Relaxed structures from a DFT study of interstitial Na at the intrinsic stacking fault on (111) in CdTe (F-43m)

They can include metastable forms and reference structures, such as a clean host or a free molecule. Learned potentials proposed many of the starting structures, and made any amorphous part.

A guest at one site (Cd60NaTe60, charge +1), relaxed in r2SCAN:
121
Lattice="13.9106 -8.0313 0 0 16.0625 0 0 0 18.9464" pbc="T T T"
Te 11.602 -4.026 2.832
Te 0 0.009 2.831
Te 4.641 0.009 2.831
Te 9.259 0.007 2.81
Te 2.321 4.012 2.826
Te 6.948 4.005 2.831
Te 11.595 4.013 2.825
Te 0.013 8.024 2.832
Te 4.628 8.025 2.832
Te 9.292 8.038 2.81
Te 2.32 12.025 2.81
Te 6.957 12.044 2.825
Cd 11.583 -1.334 3.702
Cd 6.968 6.697 3.703
Cd 2.32 14.709 3.702
Cd 9.274 -5.354 3.762
Cd 6.955 -1.345 3.761
Cd 0.013 2.681 3.782
Cd 4.628 2.68 3.782
Cd 9.278 2.679 3.762
Cd 13.909 2.674 3.762
Cd 2.321 6.676 3.782
Cd 11.597 6.687 3.762
Cd 4.642 10.706 3.762
Te 9.301 -5.342 6.606
Te 6.932 -1.326 6.605
Te 11.487 -1.28 6.556
Te 0.039 2.696 6.649
Te 4.602 2.696 6.648
Te 9.25 2.688 6.606
Te 2.32 6.647 6.649
Te 11.619 6.705 6.605
Te 7.064 6.751 6.556
Te 0.003 10.677 6.606
Te 4.638 10.676 6.606
Te 2.32 14.598 6.555
Cd 13.736 -2.579 7.498
Cd 2.321 1.133 7.497
Cd 4.814 5.454 7.498
Cd 11.608 -6.687 7.573
Cd 9.227 -2.68 7.568
Cd 6.943 1.344 7.573
Cd 11.571 1.377 7.568
Cd 13.888 5.311 7.568
Cd 9.324 5.35 7.568
Cd 2.321 9.351 7.573
Cd 6.981 9.409 7.568
Cd 4.663 13.342 7.568
Na 2.32 4.012 8.8
Te 4.648 -2.681 10.406
Te 9.271 -2.687 10.406
Te 13.892 -2.668 10.396
Te 2.32 1.311 10.395
Te 6.969 1.328 10.411
Te 11.598 1.344 10.406
Te 9.28 5.344 10.406
Te 4.66 5.363 10.396
Te 13.904 5.35 10.406
Te 2.32 9.381 10.412
Te 6.953 9.375 10.406
Te 11.582 9.359 10.411
Cd 13.88 -5.376 11.383
Cd 6.961 -1.346 11.377
Cd 11.54 -1.31 11.386
Cd 4.671 2.655 11.383
Cd 9.281 2.673 11.377
Cd 2.321 6.727 11.383
Cd 7.011 6.721 11.386
Cd 11.591 6.685 11.377
Cd 0 10.71 11.377
Cd 4.64 10.71 11.377
Cd 9.271 10.704 11.377
Cd 2.321 14.659 11.385
Te 6.959 -1.343 14.21
Te 11.595 -1.342 14.212
Te 0.005 2.675 14.206
Te 4.637 2.676 14.206
Te 9.278 2.673 14.211
Te 2.32 6.687 14.207
Te 6.957 6.689 14.212
Te 11.592 6.688 14.211
Te 0.002 10.707 14.211
Te 4.64 10.707 14.211
Te 9.274 10.705 14.211
Te 2.321 14.721 14.211
Cd 6.96 1.334 15.148
Cd 2.321 9.37 15.149
Cd 11.592 9.365 15.148
Cd 4.642 -2.68 15.16
Cd 9.274 -2.683 15.161
Cd 2.321 1.335 15.155
Cd 11.597 1.338 15.161
Cd 9.277 5.348 15.161
Cd 0.002 5.351 15.156
Cd 4.639 5.352 15.157
Cd 6.956 9.369 15.161
Cd -0.001 13.383 15.16
Te 11.599 -6.693 17.983
Te 4.639 -2.676 17.995
Te 9.279 -2.683 17.996
Te 2.32 1.336 17.99
Te 6.953 1.338 17.983
Te 11.598 1.334 17.996
Te 9.273 5.349 17.996
Te 0.002 5.351 17.991
Te 4.639 5.351 17.991
Te 2.321 9.361 17.983
Te 6.953 9.365 17.996
Te 0.003 13.386 17.995
Cd 6.957 -4.018 18.93
Cd 11.598 -4.023 18.935
Cd 0.001 0.002 18.934
Cd 4.641 0.003 18.934
Cd 9.271 0 18.917
Cd 2.321 4.013 18.925
Cd 6.955 4.008 18.934
Cd 11.595 4.013 18.929
Cd 0.007 8.027 18.935
Cd 4.634 8.027 18.935
Cd 9.281 8.032 18.917
Cd 2.321 12.037 18.917

A guest at one site (Cd60NaTe60, charge +1), relaxed in r2SCAN:
121
Lattice="13.9106 -8.0313 0 0 16.0625 0 0 0 18.9464" pbc="T T T"
Cd 4.633 0.003 0.007
Cd 9.252 0.049 0.013
Cd 7.009 4.012 0.013
Cd 11.563 3.973 0.012
Cd 0.001 8.025 0.006
Cd 9.28 8.034 0.006
Cd 4.66 8.08 0.013
Cd 2.349 12.004 0.012
Cd 6.903 12.043 0.013
Na 0 2.678 0.939
Te 6.959 -4.015 2.84
Te 11.616 -4.028 2.812
Te 0.001 0.026 2.812
Te 4.641 -0.002 2.836
Te 9.276 -0.002 2.84
Te 2.296 4.004 2.812
Te 6.953 4.016 2.84
Te 11.594 4.019 2.84
Te 0.001 8.036 2.836
Te 4.636 8.029 2.84
Te 9.27 8.03 2.836
Te 2.317 12.05 2.84
Cd 2.327 -1.336 3.778
Cd 6.96 -1.34 3.794
Cd 11.599 -1.333 3.778
Cd 4.639 2.67 3.778
Cd 9.275 2.677 3.79
Cd 2.313 6.699 3.778
Cd 6.952 6.691 3.793
Cd 11.585 6.696 3.778
Cd 0 10.714 3.793
Cd 4.637 10.709 3.791
Cd 9.273 10.701 3.778
Cd 0.001 2.676 4.012
Te 9.276 -5.345 6.612
Te 6.953 -1.337 6.626
Te 11.586 -1.343 6.612
Te 4.636 2.686 6.611
Te 9.274 2.678 6.621
Te 2.326 6.688 6.611
Te 6.959 6.695 6.625
Te 11.601 6.69 6.612
Te 0.001 10.705 6.625
Te 4.637 10.709 6.621
Te 2.311 14.721 6.612
Te 0.001 2.678 6.764
Cd 9.269 -2.674 7.582
Cd 2.365 1.312 7.599
Cd 6.954 1.344 7.564
Cd 11.59 1.335 7.564
Cd 0 5.408 7.599
Cd 4.643 5.358 7.581
Cd 9.279 5.354 7.564
Cd 11.547 9.344 7.599
Cd 2.322 9.366 7.564
Cd 6.958 9.375 7.564
Cd 0.001 13.379 7.581
Cd 4.633 13.385 7.564
Te 9.273 -2.676 10.421
Te 2.326 1.335 10.433
Te 6.954 1.345 10.406
Te 11.588 1.334 10.406
Te 0.001 5.363 10.433
Te 4.639 5.355 10.421
Te 9.281 5.353 10.406
Te 2.323 9.366 10.406
Te 6.958 9.377 10.406
Te 11.586 9.366 10.433
Te 0.001 13.385 10.421
Te 4.631 13.385 10.406
Cd 6.946 -1.332 11.341
Cd 0.001 2.677 11.349
Cd 6.965 6.699 11.341
Cd 0.001 10.698 11.341
Cd 9.268 -5.352 11.369
Cd 11.588 -1.334 11.369
Cd 4.643 2.679 11.369
Cd 9.274 2.678 11.352
Cd 2.323 6.698 11.369
Cd 11.591 6.687 11.368
Cd 4.638 10.709 11.352
Cd 2.32 14.719 11.369
Te 2.321 -1.333 14.215
Te 6.937 -1.327 14.187
Te 11.598 -1.338 14.215
Te 0 2.678 14.201
Te 4.635 2.673 14.215
Te 9.274 2.678 14.2
Te 2.313 6.693 14.215
Te 6.974 6.704 14.187
Te 11.59 6.698 14.215
Te 0.001 10.688 14.187
Te 4.637 10.709 14.2
Te 9.277 10.704 14.216
Cd 11.601 -6.688 15.146
Cd 9.259 -2.668 15.086
Cd 2.311 1.344 15.146
Cd 6.962 1.342 15.145
Cd 11.588 1.343 15.145
Cd 0 5.346 15.147
Cd 9.273 5.349 15.145
Cd 4.652 5.364 15.086
Cd 2.324 9.374 15.145
Cd 6.95 9.373 15.145
Cd 0 13.368 15.086
Cd 4.638 13.38 15.145
Te 9.154 -2.607 17.939
Te 4.758 5.425 17.939
Te 0.001 13.248 17.939
Te 11.619 -6.677 18.011
Te 4.613 -2.665 17.988
Te 11.591 1.312 17.988
Te 2.293 1.354 18.011
Te 6.933 1.354 17.988
Te 0.001 5.324 18.012
Te 9.299 5.366 17.988
Te 2.321 9.343 17.988
Te 6.979 9.385 17.988
Cd 11.401 -3.904 18.862
Cd 2.512 4.126 18.862
Cd 0.001 15.843 18.862

A guest at one site (Cd60NaTe60, charge +1), relaxed in r2SCAN:
121
Lattice="13.9106 -8.0313 0 0 16.0625 0 0 0 18.9464" pbc="T T T"
Cd 11.54 -4.02 0.011
Cd 0.005 0.003 0.006
Cd 9.269 0.003 0.006
Cd 13.889 0.049 0.011
Cd 11.646 4.012 0.011
Cd 4.637 8.026 0.006
Cd 9.297 8.08 0.011
Cd 2.289 12.004 0.012
Cd 6.987 12.004 0.011
Na 4.637 2.678 0.938
Te 6.954 -4.013 2.839
Te 11.596 -4.015 2.839
Te 4.638 0.027 2.811
Te 9.278 -0.002 2.835
Te 2.342 4.003 2.811
Te 6.933 4.003 2.811
Te 11.59 4.017 2.839
Te 0.002 8.029 2.839
Te 4.638 8.037 2.835
Te 9.273 8.029 2.839
Te 13.907 8.03 2.835
Te 2.321 12.05 2.839
Cd 9.274 -5.354 3.789
Cd 2.312 -1.335 3.777
Cd 6.964 -1.335 3.777
Cd 11.597 -1.34 3.792
Cd 0 2.67 3.777
Cd 9.275 2.67 3.777
Cd 2.326 6.699 3.777
Cd 6.95 6.698 3.777
Cd 11.589 6.691 3.793
Cd 0.001 10.709 3.789
Cd 4.638 10.714 3.793
Cd 4.637 2.678 4.011
Te 9.275 -5.354 6.619
Te 2.327 -1.341 6.611
Te 6.948 -1.341 6.61
Te 11.59 -1.336 6.624
Te 0.002 2.686 6.611
Te 9.273 2.686 6.61
Te 2.313 6.688 6.611
Te 6.963 6.688 6.61
Te 11.596 6.695 6.624
Te 0.001 10.709 6.619
Te 4.638 10.706 6.624
Te 4.638 2.678 6.764
Cd 11.595 -6.687 7.563
Cd 9.269 -2.677 7.563
Cd 13.906 -2.673 7.58
Cd 2.273 1.313 7.598
Cd 7.002 1.312 7.598
Cd 11.591 1.344 7.563
Cd 4.638 5.408 7.598
Cd 9.28 5.358 7.58
Cd 2.316 9.367 7.563
Cd 6.959 9.367 7.563
Cd 0.006 13.385 7.563
Cd 4.638 13.38 7.58
Te 11.595 -6.686 10.405
Te 4.638 -2.678 10.42
Te 9.268 -2.678 10.405
Te 2.312 1.335 10.432
Te 6.963 1.335 10.432
Te 11.591 1.345 10.405
Te 0 5.355 10.42
Te 4.638 5.363 10.432
Te 9.275 5.355 10.42
Te 2.315 9.366 10.405
Te 6.96 9.366 10.405
Te 0.007 13.385 10.405
Cd 11.584 -1.333 11.34
Cd 4.638 2.678 11.347
Cd 11.602 6.699 11.34
Cd 4.638 10.698 11.34
Cd 9.274 -5.354 11.351
Cd 13.905 -5.352 11.368
Cd 6.958 -1.344 11.368
Cd 9.281 2.679 11.368
Cd 2.315 6.698 11.368
Cd 6.961 6.698 11.368
Cd 0.001 10.709 11.351
Cd 2.318 14.718 11.368
Te 9.275 -5.354 14.199
Te 2.316 -1.333 14.214
Te 6.959 -1.333 14.214
Te 11.575 -1.328 14.186
Te 0.004 2.673 14.214
Te 4.638 2.678 14.2
Te 9.272 2.673 14.214
Te 2.325 6.693 14.214
Te 6.95 6.693 14.214
Te 11.611 6.704 14.186
Te 0.001 10.709 14.199
Te 4.638 10.688 14.186
Cd 11.587 -6.69 15.144
Cd 9.276 -2.683 15.144
Cd 13.897 -2.668 15.085
Cd 2.328 1.344 15.146
Cd 6.948 1.344 15.146
Cd 11.599 1.341 15.144
Cd 4.637 5.345 15.146
Cd 9.289 5.363 15.085
Cd 2.314 9.375 15.144
Cd 6.961 9.374 15.144
Cd 0 13.38 15.144
Cd 4.638 13.369 15.085
Te 13.791 -2.607 17.938
Te 9.394 5.424 17.938
Te 4.638 13.248 17.938
Te 11.615 -6.677 17.987
Te 9.25 -2.665 17.987
Te 2.345 1.354 18.011
Te 6.93 1.354 18.011
Te 11.57 1.354 17.987
Te 4.638 5.325 18.011
Te 2.317 9.344 17.987
Te 6.958 9.343 17.987
Te 0.025 13.398 17.987
Cd 4.637 -0.22 18.861
Cd 2.128 4.127 18.861
Cd 7.147 4.127 18.861

A guest at one site (Cd60NaTe60, charge +1), relaxed in r2SCAN:
121
Lattice="13.9106 -8.0313 0 0 16.0625 0 0 0 18.9464" pbc="T T T"
Na 2.319 1.339 1.883
Te 11.574 -4.004 2.825
Te 9.29 0.008 2.822
Te 13.897 0.011 2.821
Te 6.974 4.027 2.826
Te 11.59 4 2.821
Te 4.651 8.042 2.822
Te 9.259 8.04 2.822
Te 2.319 12.026 2.825
Te 6.957 12.031 2.822
Te 4.706 -0.037 2.86
Te 2.317 4.096 2.859
Te 13.843 7.992 2.86
Cd 13.851 -5.322 3.832
Cd 7.069 -1.404 3.83
Cd 11.596 -1.333 3.792
Cd 4.694 2.715 3.831
Cd 9.277 2.673 3.793
Cd 13.905 2.678 3.793
Cd 11.479 6.628 3.83
Cd 6.954 6.698 3.792
Cd 2.319 6.824 3.829
Cd 4.642 10.709 3.793
Cd 9.272 10.706 3.793
Cd 2.321 14.656 3.83
Te 9.27 -5.35 6.622
Te 2.319 -1.34 6.644
Te 6.957 -1.338 6.642
Te 11.587 -1.335 6.621
Te -0.001 2.679 6.645
Te 4.639 2.679 6.644
Te 9.279 2.682 6.622
Te 2.319 6.695 6.641
Te 6.96 6.696 6.622
Te 11.592 6.693 6.642
Te 0.001 10.704 6.622
Te 4.637 10.704 6.622
Cd 9.279 -2.679 7.585
Cd 13.9 -2.666 7.579
Cd 2.319 1.339 7.589
Cd 6.97 1.344 7.579
Cd 11.593 1.339 7.576
Cd 13.908 5.34 7.579
Cd 4.648 5.365 7.58
Cd 9.269 5.353 7.585
Cd 2.319 9.376 7.585
Cd 6.956 9.371 7.577
Cd 11.578 9.375 7.579
Cd 4.64 13.372 7.58
Te 4.641 -2.679 10.416
Te 9.277 -2.678 10.42
Te 2.319 1.339 10.425
Te 6.959 1.337 10.415
Te 11.592 1.339 10.414
Te 0 5.359 10.415
Te 4.637 5.36 10.416
Te 9.271 5.353 10.42
Te 13.907 5.353 10.415
Te 2.319 9.374 10.42
Te 6.956 9.371 10.414
Te 11.588 9.369 10.416
Cd 13.903 -5.349 11.35
Cd 6.958 -1.339 11.359
Cd 11.592 -1.335 11.361
Cd 4.645 2.682 11.35
Cd 9.277 2.676 11.362
Cd 13.909 2.676 11.361
Cd 2.318 6.697 11.359
Cd 6.956 6.697 11.362
Cd 11.59 6.692 11.359
Cd 4.639 10.707 11.362
Cd 9.271 10.708 11.362
Cd 2.319 14.716 11.35
Te 9.271 -5.353 14.205
Te 13.892 -5.342 14.197
Te 6.96 -1.34 14.203
Te 11.591 -1.335 14.204
Te 4.656 2.689 14.197
Te 9.277 2.679 14.204
Te 2.319 6.698 14.203
Te 6.958 6.696 14.204
Te 11.589 6.691 14.203
Te -0.001 10.706 14.204
Te 4.639 10.707 14.204
Te 2.319 14.703 14.198
Cd 2.319 1.339 15.003
Cd 4.649 -2.682 15.137
Cd 9.278 -2.679 15.142
Cd 6.967 1.333 15.137
Cd 11.592 1.339 15.144
Cd 13.9 5.349 15.137
Cd 0.001 5.368 15.137
Cd 4.637 5.368 15.136
Cd 9.27 5.353 15.142
Cd 2.319 9.375 15.141
Cd 6.956 9.371 15.145
Cd 11.582 9.364 15.136
Te 2.319 1.339 17.905
Te 11.573 -6.683 17.981
Te 9.274 -2.676 17.984
Te 13.893 -2.665 17.982
Te 6.975 1.349 17.982
Te 11.592 1.339 17.986
Te 4.655 5.368 17.981
Te 9.274 5.355 17.984
Te 2.318 9.371 17.984
Te 6.956 9.37 17.987
Te -0.001 13.365 17.982
Te 4.639 13.364 17.982
Cd 6.968 -4.021 18.928
Cd 11.585 -4.011 18.933
Cd 4.698 -0.035 18.888
Cd 9.284 -0.006 18.928
Cd 6.963 4.021 18.934
Cd 11.581 4.011 18.927
Cd 2.32 4.085 18.885
Cd 0.001 8.044 18.927
Cd 4.635 8.046 18.928
Cd 9.264 8.024 18.928
Cd 13.85 7.998 18.887
Cd 2.319 12.039 18.933

A guest at one site (Cd60NaTe60, charge +1), relaxed in r2SCAN:
121
Lattice="13.9106 -8.0313 0 0 16.0625 0 0 0 18.9464" pbc="T T T"
Te 0.001 0 2.743
Te 6.955 -4.014 2.824
Te 11.574 -4.004 2.819
Te 4.656 0.011 2.82
Te 9.274 0.001 2.826
Te 2.337 4.028 2.819
Te 6.956 4.017 2.823
Te 11.591 3.994 2.82
Te 0 8.031 2.823
Te 4.637 8.032 2.825
Te 9.255 8.042 2.82
Te 2.319 12.025 2.82
Cd 2.38 -1.374 3.726
Cd 0.001 2.747 3.722
Cd 11.532 6.659 3.721
Cd 9.266 -5.348 3.772
Cd 6.966 -1.344 3.767
Cd 11.593 -1.326 3.767
Cd 4.645 2.683 3.773
Cd 9.262 2.673 3.767
Cd 2.318 6.706 3.766
Cd 6.946 6.686 3.767
Cd 0 10.699 3.772
Cd 4.648 10.703 3.767
Na 0 0 5.668
Te 9.254 -5.342 6.612
Te 2.387 -1.378 6.645
Te 6.97 -1.331 6.608
Te 11.579 -1.329 6.608
Te 4.657 2.69 6.612
Te 9.272 2.661 6.608
Te 0 2.757 6.643
Te 2.332 6.703 6.607
Te 6.941 6.701 6.608
Te 11.523 6.653 6.643
Te 0 10.686 6.612
Te 4.638 10.692 6.608
Cd 11.532 -6.659 7.62
Cd 4.75 -2.742 7.621
Cd 9.277 -2.671 7.585
Cd 6.959 1.334 7.585
Cd 11.586 1.338 7.584
Cd 2.377 1.374 7.618
Cd 9.161 5.289 7.621
Cd 13.909 5.286 7.62
Cd 4.635 5.361 7.584
Cd 0 5.484 7.62
Cd 2.324 9.37 7.585
Cd 6.952 9.366 7.585
Te 11.588 -6.69 10.436
Te 4.643 -2.68 10.437
Te 9.275 -2.676 10.418
Te 2.322 1.341 10.436
Te 6.955 1.337 10.418
Te 11.59 1.341 10.418
Te 0 5.362 10.436
Te 4.635 5.355 10.418
Te 9.267 5.351 10.437
Te 2.32 9.372 10.418
Te 6.955 9.369 10.418
Te 0 13.382 10.437
Cd 9.261 -5.347 11.376
Cd 2.322 -1.34 11.374
Cd 6.964 -1.334 11.379
Cd 11.584 -1.331 11.377
Cd 0 2.682 11.375
Cd 4.648 2.684 11.376
Cd 9.272 2.668 11.378
Cd 2.326 6.7 11.377
Cd 6.945 6.697 11.378
Cd 11.588 6.691 11.375
Cd 0 10.695 11.377
Cd 4.638 10.699 11.379
Te 9.267 -5.35 14.211
Te 2.319 -1.339 14.211
Te 6.956 -1.336 14.215
Te 11.59 -1.338 14.213
Te 0 2.678 14.211
Te 4.643 2.682 14.211
Te 9.275 2.676 14.214
Te 2.32 6.693 14.213
Te 6.955 6.695 14.214
Te 11.591 6.692 14.211
Te 0 10.701 14.212
Te 4.636 10.708 14.215
Cd 11.586 -6.689 15.138
Cd 4.639 -2.678 15.15
Cd 2.325 1.343 15.138
Cd 0 5.358 15.148
Cd 9.271 5.353 15.149
Cd 0 13.378 15.138
Cd 9.273 -2.674 15.154
Cd 6.958 1.339 15.155
Cd 11.59 1.337 15.154
Cd 4.638 5.357 15.154
Cd 2.32 9.368 15.154
Cd 6.953 9.37 15.154
Te 11.574 -6.682 17.981
Te 4.641 -2.679 17.99
Te 9.271 -2.674 17.992
Te 2.337 1.349 17.981
Te 6.958 1.34 17.992
Te 11.591 1.335 17.992
Te 0 5.358 17.988
Te 4.64 5.358 17.991
Te 9.271 5.353 17.989
Te 2.319 9.367 17.992
Te 6.952 9.371 17.992
Te 0 13.364 17.982
Cd 0 0 18.789
Cd 6.958 -4.017 18.929
Cd 11.593 -4.002 18.921
Cd 4.647 -0.006 18.922
Cd 9.273 0 18.931
Cd 2.318 4.028 18.92
Cd 6.953 4.015 18.928
Cd 11.581 4.009 18.921
Cd 0 8.035 18.928
Cd 4.637 8.032 18.931
Cd 9.264 8.025 18.921
Cd 2.329 12.042 18.922

A guest at one site (Cd60NaTe60, charge +1), relaxed in r2SCAN:
121
Lattice="13.9106 -8.0313 0 0 16.0625 0 0 0 18.9464" pbc="T T T"
Te 11.583 -4.021 2.832
Te 0.007 0.004 2.817
Te 4.625 0.007 2.838
Te 9.267 0.006 2.838
Te 13.885 0.004 2.817
Te 2.318 4.003 2.838
Te 6.946 4.011 2.833
Te 11.574 4.003 2.838
Te 4.639 8.023 2.838
Te 9.253 8.023 2.838
Te 2.309 12.042 2.832
Te 6.946 12.023 2.817
Cd 6.946 -1.356 3.709
Cd 2.299 6.694 3.709
Cd 11.594 6.694 3.709
Cd 13.9 -5.356 3.768
Cd 11.581 -1.347 3.768
Cd 4.639 2.678 3.79
Cd 9.254 2.678 3.789
Cd 13.904 2.675 3.769
Cd 6.946 6.675 3.789
Cd 4.624 10.703 3.768
Cd 9.269 10.703 3.769
Cd 2.311 14.716 3.768
Te 6.945 -1.467 6.562
Te 2.333 -1.329 6.612
Te 11.558 -1.329 6.612
Te 0.016 2.685 6.612
Te 13.876 2.686 6.612
Te 2.202 6.748 6.562
Te 11.689 6.749 6.562
Te 4.628 10.674 6.612
Te 9.263 10.674 6.612
Te 4.664 2.693 6.656
Te 9.227 2.693 6.656
Te 6.945 6.645 6.656
Cd 6.946 1.13 7.505
Cd 4.452 5.45 7.505
Cd 9.44 5.45 7.505
Cd 11.606 -6.657 7.575
Cd 9.288 -2.723 7.575
Cd 13.853 -2.684 7.575
Cd 2.323 1.341 7.58
Cd 11.569 1.341 7.58
Cd 6.946 9.348 7.58
Cd 2.286 9.406 7.575
Cd 4.602 13.339 7.575
Cd 0.038 13.379 7.575
Na 6.946 4.01 8.808
Te 9.273 -2.683 10.412
Te 13.896 -2.69 10.412
Te 2.297 1.326 10.419
Te 6.946 1.308 10.403
Te 11.594 1.326 10.418
Te 13.906 5.342 10.412
Te 4.606 5.361 10.404
Te 9.285 5.361 10.403
Te 2.312 9.372 10.412
Te 6.945 9.378 10.418
Te 11.579 9.372 10.412
Te 4.618 13.379 10.412
Cd 13.895 -5.361 11.384
Cd 6.945 -1.407 11.393
Cd 11.586 -1.348 11.384
Cd 4.595 2.653 11.39
Cd 9.297 2.653 11.39
Cd 13.906 2.671 11.384
Cd 2.254 6.719 11.393
Cd 6.946 6.725 11.39
Cd 11.637 6.719 11.393
Cd 4.625 10.708 11.384
Cd 9.266 10.708 11.384
Cd 2.305 14.714 11.384
Te 13.899 -5.36 14.218
Te 6.946 -1.343 14.219
Te 11.584 -1.345 14.217
Te 4.63 2.673 14.214
Te 9.262 2.673 14.214
Te 13.903 2.671 14.217
Te 2.31 6.687 14.219
Te 6.946 6.685 14.214
Te 11.582 6.687 14.219
Te 4.627 10.705 14.217
Te 9.265 10.705 14.217
Te 2.308 14.717 14.218
Cd 9.268 -2.682 15.167
Cd 13.9 -2.685 15.167
Cd 2.307 1.332 15.155
Cd 6.946 1.333 15.164
Cd 11.586 1.332 15.155
Cd 4.627 5.349 15.164
Cd 9.265 5.349 15.164
Cd 13.902 5.346 15.167
Cd 2.311 9.367 15.167
Cd 6.946 9.368 15.155
Cd 11.581 9.367 15.167
Cd 4.624 13.381 15.167
Te 9.265 -2.678 18.002
Te 13.905 -2.685 18.002
Te 2.313 1.336 17.99
Te 6.946 1.333 17.998
Te 11.579 1.336 17.99
Te 4.628 5.349 17.998
Te 9.264 5.349 17.998
Te 13.898 5.347 18.002
Te 2.313 9.363 18.002
Te 6.946 9.36 17.99
Te 11.579 9.363 18.002
Te 4.627 13.385 18.002
Cd 11.583 -4.021 18.936
Cd 4.626 0 18.942
Cd 9.267 0 18.941
Cd 13.896 -0.002 18.924
Cd 2.313 4.006 18.942
Cd 6.946 4.01 18.933
Cd 11.58 4.006 18.941
Cd 4.633 8.025 18.941
Cd 9.259 8.025 18.941
Cd 13.906 8.029 18.924
Cd 2.309 12.042 18.936
Cd 6.946 12.036 18.924

A guest at one site (Cd60NaTe60, charge +1), relaxed in r2SCAN:
121
Lattice="13.9106 -8.0313 0 0 16.0625 0 0 0 18.9464" pbc="T T T"
Te 11.462 -3.952 2.779
Te 9.241 0.01 2.83
Te 13.899 -0.033 2.83
Te 11.606 4.023 2.83
Te 7.064 4.079 2.779
Te 4.628 7.999 2.83
Te 9.286 8.041 2.83
Te 2.308 11.904 2.779
Te 6.921 12.054 2.83
Te 0.016 0.01 2.854
Te 4.6 0.01 2.854
Te 2.308 3.98 2.854
Cd 13.709 -5.249 3.703
Cd 4.817 2.782 3.703
Cd 2.308 14.498 3.703
Cd 6.94 -1.341 3.796
Cd 11.559 -1.296 3.799
Cd 13.87 2.628 3.799
Cd 9.316 2.668 3.799
Cd 2.308 6.682 3.796
Cd 6.968 6.735 3.799
Cd 11.587 6.69 3.796
Cd 4.656 10.66 3.799
Cd 9.211 10.699 3.799
Na 2.309 1.334 4.732
Te 2.309 -1.317 6.601
Te 6.948 -1.344 6.626
Te 11.583 -1.345 6.628
Te 0.013 2.659 6.601
Te 4.604 2.659 6.601
Te 9.262 2.673 6.628
Te 13.903 2.673 6.628
Te 2.309 6.691 6.626
Te 6.946 6.686 6.628
Te 11.58 6.687 6.626
Te 4.626 10.705 6.628
Te 9.266 10.704 6.628
Cd 9.267 -2.684 7.586
Cd 13.905 -2.677 7.571
Cd 6.948 1.329 7.571
Cd 11.583 1.334 7.586
Cd 9.262 5.348 7.587
Cd 4.624 5.354 7.571
Cd 13.896 5.35 7.571
Cd 2.309 9.368 7.586
Cd 6.946 9.365 7.586
Cd 11.581 9.36 7.571
Cd 4.633 13.382 7.571
Cd 2.309 1.334 7.808
Te 9.263 -2.681 10.422
Te 13.899 -2.682 10.408
Te 6.947 1.336 10.408
Te 11.583 1.334 10.422
Te 4.63 5.349 10.408
Te 13.903 5.348 10.409
Te 9.266 5.35 10.422
Te 2.309 9.364 10.422
Te 6.946 9.365 10.422
Te 11.582 9.367 10.409
Te 4.626 13.379 10.408
Te 2.309 1.334 10.564
Cd 13.856 -5.333 11.403
Cd 6.942 -1.341 11.362
Cd 11.582 -1.342 11.369
Cd 4.673 2.698 11.403
Cd 9.266 2.672 11.369
Cd 13.9 2.671 11.369
Cd 2.309 6.684 11.362
Cd 6.947 6.689 11.369
Cd 11.587 6.69 11.363
Cd 4.628 10.702 11.369
Cd 9.263 10.704 11.369
Cd 2.309 14.667 11.403
Te 13.893 -5.354 14.236
Te 6.942 -1.341 14.202
Te 11.586 -1.344 14.211
Te 4.636 2.677 14.236
Te 9.262 2.67 14.211
Te 13.9 2.676 14.211
Te 2.309 6.683 14.202
Te 6.943 6.687 14.211
Te 11.587 6.691 14.203
Te 4.629 10.707 14.211
Te 9.267 10.701 14.211
Te 2.309 14.71 14.236
Cd 9.261 -2.679 15.134
Cd 2.309 1.334 15.144
Cd 11.583 1.334 15.147
Cd 9.268 5.352 15.134
Cd 2.309 9.361 15.134
Cd 6.946 9.365 15.147
Cd 13.904 -2.673 15.162
Cd 6.952 1.327 15.162
Cd 13.892 5.348 15.162
Cd 4.625 5.359 15.162
Cd 11.577 9.358 15.162
Cd 4.637 13.379 15.162
Te 4.633 -2.676 18.004
Te 9.248 -2.672 17.976
Te 13.909 -2.68 18.004
Te 2.309 1.334 17.992
Te 6.944 1.326 18.004
Te 11.583 1.334 17.991
Te 4.62 5.351 18.004
Te 9.281 5.359 17.976
Te 13.896 5.355 18.004
Te 2.309 9.346 17.976
Te 6.946 9.365 17.991
Te 11.585 9.357 18.004
Cd 11.571 -4.013 18.872
Cd -0.001 0 18.937
Cd 4.619 0 18.937
Cd 9.271 -0.004 18.934
Cd 13.897 0.001 18.934
Cd 2.309 4.001 18.937
Cd 6.958 4.018 18.872
Cd 11.58 4.005 18.934
Cd 4.632 8.032 18.934
Cd 9.258 8.027 18.934
Cd 2.309 12.028 18.872
Cd 6.949 12.036 18.934
